Relaxed structures: P63/mmc Ti3Al(0001) on P4/nmm LaOF(001)

3 cells of Ti3Al(0001) on 5 of LaOF(001), with [11-20] along [110]; the film is strained by +0.0% and −3.8% in the plane and +1.1% along its normal. The learned potential PET-MAD placed the film on the substrate, for up to three pairs of terminations. DFT then relaxed up to 6 Å on each side of the interface, with the rest of the substrate held and the rest of the film rigid, and the same atoms of each slab alone.

The interface (15 Al, 40 F, 40 La, 40 O and 45 Ti atoms), relaxed in r2SCAN+rVV10:
180
Lattice="4.0587 4.0587 0 -12.1761 8.1174 0 0 0 48" pbc="T T F"
F -4.033 4.056 7.107
F 0.025 4.056 7.107
F -12.151 8.115 7.107
F -8.092 8.115 7.107
F -4.033 8.115 7.107
La -0.001 2.022 8.463
La -8.119 6.081 8.463
La -4.06 6.081 8.463
La -0.001 6.081 8.463
La -8.119 10.14 8.463
O -2.03 2.029 9.617
O 2.029 2.029 9.617
O -6.089 6.087 9.617
O -2.03 6.087 9.617
O -6.089 10.146 9.617
O -0.001 0.001 9.858
O -4.059 4.059 9.858
O -0.001 4.059 9.858
O -8.118 8.118 9.858
O -4.059 8.118 9.858
La -2.035 4.058 10.997
La 2.024 4.058 10.997
La -10.152 8.117 10.997
La -6.094 8.117 10.997
La -2.035 8.117 10.997
F 0 0 12.658
F -2.029 2.029 12.658
F 2.029 2.029 12.658
F -4.059 4.059 12.658
F 0 4.059 12.658
F -6.088 6.088 12.658
F -2.029 6.088 12.658
F -8.117 8.117 12.658
F -4.059 8.117 12.658
F -6.088 10.147 12.658
La 0 2.029 14.302
La -8.117 6.088 14.302
La -4.059 6.088 14.302
La 0 6.088 14.302
La -8.117 10.147 14.302
O 0 0 15.556
O -2.029 2.029 15.556
O 2.029 2.029 15.556
O -4.059 4.059 15.556
O 0 4.059 15.556
O -6.088 6.088 15.556
O -2.029 6.088 15.556
O -8.117 8.117 15.556
O -4.059 8.117 15.556
O -6.088 10.147 15.556
La -6.088 4.059 16.811
La -2.029 4.059 16.811
La 2.029 4.059 16.811
La -10.147 8.117 16.811
La -6.088 8.117 16.811
F 0 0 18.455
F -2.029 2.029 18.455
F 2.029 2.029 18.455
F -4.059 4.059 18.455
F 0 4.059 18.455
F -6.088 6.088 18.455
F -2.029 6.088 18.455
F -8.117 8.117 18.455
F -4.059 8.117 18.455
F -6.088 10.147 18.455
La 0 2.029 20.099
La -8.117 6.088 20.099
La -4.059 6.088 20.099
La 0 6.088 20.099
La -8.117 10.147 20.099
O 0 0 21.353
O -2.029 2.029 21.353
O 2.029 2.029 21.353
O -4.059 4.059 21.353
O 0 4.059 21.353
O -6.088 6.088 21.353
O -2.029 6.088 21.353
O -8.117 8.117 21.353
O -4.059 8.117 21.353
O -6.088 10.147 21.353
La -6.088 4.059 22.608
La -2.029 4.059 22.608
La 2.029 4.059 22.608
La -10.147 8.117 22.608
La -6.088 8.117 22.608
F 0 0 24.252
F -2.029 2.029 24.252
F 2.029 2.029 24.252
F -4.059 4.059 24.252
F 0 4.059 24.252
F -6.088 6.088 24.252
F -2.029 6.088 24.252
F -8.117 8.117 24.252
F -4.059 8.117 24.252
F -6.088 10.147 24.252
La -0.018 2.017 25.897
La -8.097 6.088 25.857
La -4.055 6.097 25.917
La -0.002 6.069 25.913
La -8.126 10.135 25.896
O 4.03 4.067 27.136
O -8.118 8.102 27.108
O -6.045 10.139 27.051
O -2.06 1.999 27.174
O -0.003 4.024 27.185
O -4.051 4.056 27.169
O -6.08 6.113 27.158
O -2.019 6.081 27.193
O -4.051 8.123 27.178
O -10.171 10.115 27.169
La -2.047 4.033 28.402
La 2.043 3.993 28.393
La -6.093 4.083 28.372
La -10.158 8.059 28.359
La -6.124 8.179 28.364
F -7.705 10.228 29.152
F -1.248 1.84 30.011
F -0.244 4.828 30.09
F -8.2 7.993 30.113
F -5.894 6.245 30.17
Ti -7.62 10.068 31.156
Al -3.556 4.043 31.468
Ti -4.103 6.758 31.537
Al -4.969 9.364 31.529
Ti -0.148 0.646 31.614
Al 1.897 2.636 31.565
Ti -0.826 3.295 31.635
Ti 1.291 5.394 31.598
Ti -1.518 6.078 31.586
Ti -6.267 4.634 31.666
Ti -6.91 7.431 31.682
Ti -9.658 8.08 31.705
Ti 0.722 3.845 33.828
Ti -2.035 4.47 33.831
Ti -4.692 5.187 33.803
Ti -7.49 5.841 33.82
Ti 0.061 6.57 33.807
Ti -5.327 7.886 33.849
Ti -6.098 10.553 33.822
Ti -8.774 11.232 33.828
Al -1.301 1.772 33.873
Al -2.645 7.178 33.861
Al -8.072 8.548 33.859
Ti -10.796 9.291 33.889
Ti -0.154 0.626 36.185
Al 1.855 2.675 36.185
Ti -0.854 3.295 36.187
Al -3.557 4.028 36.185
Ti -6.266 4.648 36.187
Ti 1.246 5.387 36.187
Ti -1.507 6.038 36.185
Ti -4.166 6.74 36.187
Ti -6.918 7.391 36.185
Ti -9.578 8.093 36.187
Al -4.909 9.44 36.185
Ti -7.619 10.059 36.187
Al -1.296 1.773 38.495
Ti 0.706 3.832 38.549
Ti -2.03 4.476 38.541
Ti -4.705 5.185 38.549
Ti -7.442 5.829 38.541
Ti 0.058 6.563 38.54
Al -2.649 7.184 38.495
Ti -5.354 7.916 38.54
Al -8.06 8.537 38.495
Ti -10.765 9.269 38.54
Ti -6.058 10.596 38.549
Ti -8.794 11.24 38.541
Ti -0.197 0.665 40.794
Ti -0.863 3.236 40.804
Ti -6.275 4.588 40.804
Ti 1.289 5.389 40.8
Ti -1.55 6.076 40.794
Ti -4.122 6.742 40.8
Ti -6.962 7.429 40.794
Ti -9.534 8.095 40.8
Ti -7.628 10 40.804
Al 1.865 2.662 40.897
Al -3.547 4.015 40.897
Al -4.9 9.426 40.897

The strained slab of P63/mmc Ti3Al(0001) alone (15 Al and 45 Ti atoms), relaxed in r2SCAN+rVV10:
60
Lattice="4.0587 4.0587 0 -12.1761 8.1174 0 0 0 23.04" pbc="T T F"
Al 1.873 2.63 6.815
Al -3.539 3.983 6.815
Al -4.892 9.394 6.815
Ti -0.855 3.228 6.893
Ti -6.266 4.581 6.893
Ti 1.274 5.357 6.894
Ti -4.138 6.71 6.894
Ti -9.549 8.063 6.894
Ti -7.619 9.993 6.893
Ti -0.131 0.576 6.962
Ti -1.484 5.988 6.962
Ti -6.896 7.341 6.962
Al -1.292 1.737 9.198
Ti 0.7 3.802 9.151
Ti -2.038 4.432 9.165
Ti -4.712 5.155 9.151
Ti -7.45 5.785 9.165
Ti 0.071 6.54 9.165
Al -2.645 7.148 9.198
Ti -5.341 7.893 9.165
Al -8.056 8.501 9.198
Ti -10.753 9.246 9.165
Ti -6.065 10.566 9.151
Ti -8.803 11.197 9.165
Ti -0.147 0.59 11.519
Al 1.862 2.639 11.519
Ti -0.847 3.258 11.521
Al -3.55 3.992 11.519
Ti -6.259 4.611 11.521
Ti 1.252 5.35 11.521
Ti -1.5 6.001 11.519
Ti -4.159 6.703 11.521
Ti -6.911 7.354 11.519
Ti -9.571 8.056 11.521
Al -4.903 9.403 11.519
Ti -7.612 10.023 11.521
Al -1.289 1.736 13.829
Al -2.642 7.148 13.829
Al -8.054 8.501 13.829
Ti 0.713 3.795 13.883
Ti -2.023 4.439 13.874
Ti -4.699 5.148 13.883
Ti -7.435 5.792 13.874
Ti 0.065 6.526 13.874
Ti -5.347 7.879 13.874
Ti -10.758 9.232 13.874
Ti -6.051 10.56 13.883
Ti -8.788 11.204 13.874
Ti -0.19 0.628 16.127
Ti -0.856 3.199 16.138
Ti -6.268 4.552 16.138
Ti 1.296 5.353 16.134
Ti -1.543 6.04 16.127
Ti -4.115 6.705 16.134
Ti -6.955 7.393 16.127
Ti -9.527 8.058 16.134
Ti -7.621 9.963 16.138
Al 1.872 2.625 16.231
Al -3.54 3.978 16.231
Al -4.893 9.39 16.231
